Relaxed structures: Pnma NiGe(011) on Fm-3m LaS(100)

4 cells of NiGe(011) on 8 of LaS(100), with [1-11] along [011]; the film is strained by −0.1% and −3.5% in the plane and +2.4% along its normal. The learned potential PET-MAD placed the film on the substrate, for up to three pairs of terminations. DFT then relaxed up to 6 Å on each side of the interface, with the rest of the substrate held and the rest of the film rigid, and the same atoms of each slab alone.

The interface (64 Ge, 32 La, 64 Ni and 32 S atoms), relaxed in r2SCAN+rVV10:
192
Lattice="-8.2953 0 0 -4.1477 -16.5907 0 0 0 35.84" pbc="T T F"
S -8.297 -16.585 6.632
S -4.149 -16.585 6.632
S -8.297 -12.437 6.632
S -4.149 -12.437 6.632
S -8.297 -8.29 6.632
S -4.149 -8.29 6.632
S -8.297 -4.142 6.632
S -4.149 -4.142 6.632
La -10.371 -14.511 6.879
La -6.224 -14.511 6.879
La -10.371 -10.363 6.879
La -6.224 -10.363 6.879
La -6.224 -6.216 6.879
La -2.076 -6.216 6.879
La -6.224 -2.068 6.879
La -2.076 -2.068 6.879
La -8.295 -16.587 9.677
La -4.148 -16.587 9.677
S -10.371 -14.512 9.686
S -6.223 -14.512 9.686
La -8.295 -12.439 9.677
La -4.148 -12.439 9.677
S -10.371 -10.365 9.686
S -6.223 -10.365 9.686
La -8.295 -8.291 9.677
La -4.148 -8.291 9.677
S -6.223 -6.217 9.686
S -2.076 -6.217 9.686
La -8.295 -4.144 9.677
La -4.148 -4.144 9.677
S -6.223 -2.069 9.686
S -2.076 -2.069 9.686
La -10.419 -14.525 12.58
La -6.258 -14.501 12.588
La -10.373 -10.371 12.582
La -6.226 -10.371 12.581
La -6.193 -6.236 12.594
La -2.031 -6.212 12.581
S -4.152 -4.16 12.648
La -2.106 -2.111 12.576
La -6.198 -2.037 12.578
S -8.299 -16.577 12.661
S -8.326 -12.444 12.703
S -4.172 -12.436 12.66
S -8.279 -8.305 12.652
S -4.122 -8.297 12.707
S -8.238 -4.14 12.712
S -0.064 -0.007 12.699
S -10.757 -14.441 15.388
S -6.236 -10.38 15.396
S -1.69 -6.319 15.366
S -5.945 -6.235 15.442
S -2.002 -2.419 15.382
S -6.319 -1.726 15.377
S -6.493 -14.52 15.456
S -10.388 -10.392 15.461
La -8.469 -12.432 15.771
La -4.001 -8.329 15.793
La -0.335 -0.039 15.816
La -7.943 -4.133 15.891
La -8.739 -16.276 16.617
La -4.374 -12.433 16.567
La -8.125 -8.354 16.584
La -3.649 -4.482 16.68
Ge -9.799 -13.835 18.288
Ge -7.679 -11.075 18.311
Ge -4.738 -9.74 18.317
Ge -2.617 -6.982 18.271
Ge -5.763 -2.829 18.278
Ge -2.511 -1.403 18.325
Ge -4.519 -15.17 18.363
Ge -7.906 -5.656 18.366
Ni -7.7 -13.29 19.181
Ni -2.598 -9.132 19.176
Ni -5.769 -4.994 19.166
Ni -1.643 -4.976 19.189
Ni -4.642 -0.926 19.172
Ni -0.456 -0.834 19.18
Ni -3.511 -13.268 19.312
Ni -6.744 -9.118 19.265
Ni -10.787 -15.791 19.369
Ni -6.614 -15.831 19.363
Ni -9.761 -11.699 19.365
Ni -4.655 -7.543 19.375
Ni -7.75 -3.4 19.363
Ni -3.632 -3.283 19.39
Ni -5.673 -11.616 19.457
Ni -8.89 -7.473 19.489
Ge -8.659 -15.352 20.23
Ge -5.713 -13.788 20.245
Ge -3.513 -11.123 20.238
Ge -8.891 -9.664 20.232
Ge -3.757 -5.474 20.219
Ge -6.775 -1.364 20.241
Ge -6.696 -7.009 20.256
Ge -1.48 -2.877 20.257
Ge -8.634 -12.713 21.231
Ge -3.471 -8.525 21.238
Ge -11.534 -14.396 21.309
Ge -6.381 -10.197 21.308
Ge -9.526 -6.013 21.289
Ge -6.574 -4.383 21.263
Ge -4.307 -1.899 21.308
Ge -1.389 -0.268 21.261
Ni -11.667 -16.537 22.132
Ni -6.478 -12.366 22.123
Ni -10.705 -12.303 22.119
Ni -9.61 -8.201 22.121
Ni -5.535 -8.131 22.145
Ni -7.581 -16.419 22.179
Ni -4.422 -4.066 22.16
Ni -8.635 -3.974 22.157
Ni -5.355 -14.769 22.448
Ni -9.525 -14.736 22.442
Ni -8.48 -10.62 22.443
Ni -4.358 -10.577 22.449
Ni -3.311 -6.455 22.445
Ni -7.496 -6.419 22.448
Ni -6.406 -2.316 22.469
Ni -2.301 -2.286 22.457
Ge -7.417 -14.295 23.33
Ge -4.466 -12.734 23.328
Ge -10.536 -10.162 23.319
Ge -7.598 -8.583 23.328
Ge -5.369 -6.01 23.328
Ge -2.403 -4.443 23.336
Ge -8.473 -1.862 23.335
Ge -5.5 -0.292 23.334
Ge -4.193 -15.824 24.27
Ge -10.243 -13.279 24.265
Ge -7.304 -11.677 24.27
Ge -5.059 -9.131 24.265
Ge -2.119 -7.529 24.27
Ge -8.17 -4.984 24.265
Ge -5.23 -3.381 24.27
Ge -2.985 -0.836 24.265
Ni -10.362 -15.435 25.145
Ni -6.261 -15.394 25.15
Ni -5.178 -11.287 25.145
Ni -9.372 -11.247 25.15
Ni -8.289 -7.139 25.145
Ni -4.188 -7.099 25.15
Ni -7.298 -2.951 25.15
Ni -3.104 -2.992 25.145
Ni -3.998 -13.713 25.461
Ni -8.232 -13.625 25.469
Ni -7.109 -9.565 25.461
Ni -3.047 -9.477 25.469
Ni -1.924 -5.417 25.461
Ni -6.158 -5.33 25.469
Ni -5.035 -1.27 25.461
Ni -0.974 -1.182 25.469
Ge -8.348 -15.792 26.314
Ge -6.077 -13.29 26.313
Ge -3.164 -11.644 26.314
Ge -9.187 -9.142 26.313
Ge -6.275 -7.496 26.314
Ge -4.003 -4.995 26.313
Ge -1.09 -3.349 26.314
Ge -7.114 -0.847 26.313
Ge -5.854 -16.371 27.346
Ge -8.964 -12.223 27.346
Ge -3.78 -8.075 27.346
Ge -6.891 -3.928 27.346
Ge -11.184 -14.816 27.351
Ge -6 -10.668 27.351
Ge -9.111 -6.521 27.351
Ge -3.926 -2.373 27.351
Ni -9.011 -14.41 28.142
Ni -3.827 -10.262 28.142
Ni -6.937 -6.114 28.142
Ni -1.753 -1.967 28.142
Ni -4.958 -14.304 28.16
Ni -8.069 -10.156 28.16
Ni -2.884 -6.008 28.16
Ni -5.995 -1.861 28.16
Ni -11.099 -12.683 28.353
Ni -6.951 -12.701 28.376
Ni -10.062 -8.553 28.376
Ni -5.915 -8.535 28.353
Ni -9.025 -4.388 28.353
Ni -4.877 -4.405 28.376
Ni -7.988 -0.258 28.376
Ni -3.841 -0.24 28.353
Ge -10.049 -16.304 29.237
Ge -6.981 -14.881 29.244
Ge -4.864 -12.156 29.237
Ge -10.091 -10.734 29.244
Ge -7.975 -8.009 29.237
Ge -4.907 -6.586 29.244
Ge -2.79 -3.861 29.237
Ge -8.018 -2.438 29.244

The strained slab of Pnma NiGe(011) alone (64 Ge and 64 Ni atoms), relaxed in r2SCAN+rVV10:
128
Lattice="-8.2953 0 0 -4.1477 -16.5907 0 0 0 24" pbc="T T F"
Ge -4.624 -15.252 6.485
Ge -9.84 -13.825 6.502
Ge -7.734 -11.105 6.486
Ge -4.655 -9.677 6.503
Ge -2.549 -6.957 6.486
Ge -7.765 -5.529 6.503
Ge -5.66 -2.81 6.487
Ge -2.582 -1.381 6.502
Ni -7.765 -13.272 7.417
Ni -3.602 -13.317 7.446
Ni -6.712 -9.169 7.446
Ni -2.58 -9.124 7.417
Ni -5.691 -4.977 7.418
Ni -1.527 -5.022 7.446
Ni -4.639 -0.874 7.446
Ni -0.507 -0.829 7.416
Ni -6.65 -15.844 7.644
Ni -10.897 -15.726 7.63
Ni -9.76 -11.696 7.644
Ni -5.712 -11.578 7.631
Ni -4.575 -7.549 7.644
Ni -8.823 -7.431 7.631
Ni -7.686 -3.401 7.645
Ni -3.639 -3.283 7.632
Ge -8.728 -15.323 8.419
Ge -5.755 -13.765 8.421
Ge -3.543 -11.176 8.419
Ge -8.866 -9.617 8.42
Ge -6.654 -7.028 8.419
Ge -3.68 -5.47 8.421
Ge -1.469 -2.88 8.419
Ge -6.792 -1.321 8.42
Ge -11.569 -14.354 9.481
Ge -8.642 -12.721 9.481
Ge -6.384 -10.207 9.481
Ge -3.457 -8.573 9.481
Ge -9.495 -6.059 9.481
Ge -6.568 -4.426 9.482
Ge -4.311 -1.911 9.481
Ge -1.384 -0.278 9.481
Ni -11.676 -16.508 10.347
Ni -7.599 -16.433 10.346
Ni -6.491 -12.36 10.347
Ni -10.71 -12.286 10.346
Ni -9.601 -8.213 10.347
Ni -5.525 -8.138 10.346
Ni -4.417 -4.064 10.346
Ni -8.636 -3.991 10.345
Ni -5.381 -14.762 10.625
Ni -9.559 -14.735 10.638
Ni -8.492 -10.615 10.625
Ni -4.374 -10.587 10.638
Ni -3.308 -6.467 10.625
Ni -7.485 -6.44 10.638
Ni -6.419 -2.319 10.624
Ni -2.3 -2.292 10.637
Ge -7.437 -14.311 11.522
Ge -4.473 -12.742 11.521
Ge -10.547 -10.163 11.522
Ge -7.584 -8.595 11.521
Ge -5.363 -6.015 11.522
Ge -2.399 -4.447 11.521
Ge -8.474 -1.868 11.522
Ge -5.51 -0.299 11.521
Ge -4.201 -15.826 12.466
Ge -10.251 -13.281 12.461
Ge -7.311 -11.678 12.466
Ge -5.066 -9.133 12.461
Ge -2.127 -7.531 12.466
Ge -8.177 -4.985 12.461
Ge -5.238 -3.383 12.466
Ge -2.992 -0.838 12.461
Ni -10.37 -15.437 13.342
Ni -6.269 -15.396 13.346
Ni -5.185 -11.289 13.342
Ni -9.38 -11.248 13.346
Ni -8.296 -7.141 13.342
Ni -4.195 -7.101 13.346
Ni -7.306 -2.953 13.346
Ni -3.111 -2.994 13.342
Ni -4.005 -13.714 13.658
Ni -8.239 -13.627 13.665
Ni -7.116 -9.567 13.658
Ni -3.055 -9.479 13.665
Ni -1.931 -5.419 13.658
Ni -6.165 -5.331 13.665
Ni -5.042 -1.272 13.658
Ni -0.981 -1.184 13.665
Ge -8.356 -15.794 14.51
Ge -6.084 -13.292 14.509
Ge -3.171 -11.646 14.51
Ge -9.195 -9.144 14.509
Ge -6.282 -7.498 14.51
Ge -4.01 -4.997 14.509
Ge -1.097 -3.351 14.51
Ge -7.121 -0.849 14.509
Ge -5.861 -16.373 15.542
Ge -11.192 -14.818 15.547
Ge -8.972 -12.225 15.542
Ge -6.007 -10.67 15.547
Ge -3.787 -8.077 15.542
Ge -9.118 -6.522 15.547
Ge -6.898 -3.93 15.542
Ge -3.933 -2.375 15.547
Ni -9.019 -14.412 16.338
Ni -3.834 -10.264 16.338
Ni -6.945 -6.116 16.338
Ni -1.76 -1.969 16.338
Ni -4.965 -14.306 16.356
Ni -8.076 -10.158 16.356
Ni -2.891 -6.01 16.356
Ni -6.002 -1.863 16.356
Ni -11.107 -12.685 16.549
Ni -5.922 -8.537 16.549
Ni -9.033 -4.389 16.549
Ni -3.848 -0.242 16.549
Ni -6.958 -12.703 16.572
Ni -10.069 -8.555 16.572
Ni -4.885 -4.407 16.572
Ni -7.995 -0.26 16.572
Ge -10.056 -16.306 17.433
Ge -6.988 -14.883 17.44
Ge -4.872 -12.158 17.433
Ge -10.099 -10.736 17.44
Ge -7.982 -8.01 17.433
Ge -4.914 -6.588 17.44
Ge -2.798 -3.863 17.433
Ge -8.025 -2.44 17.44
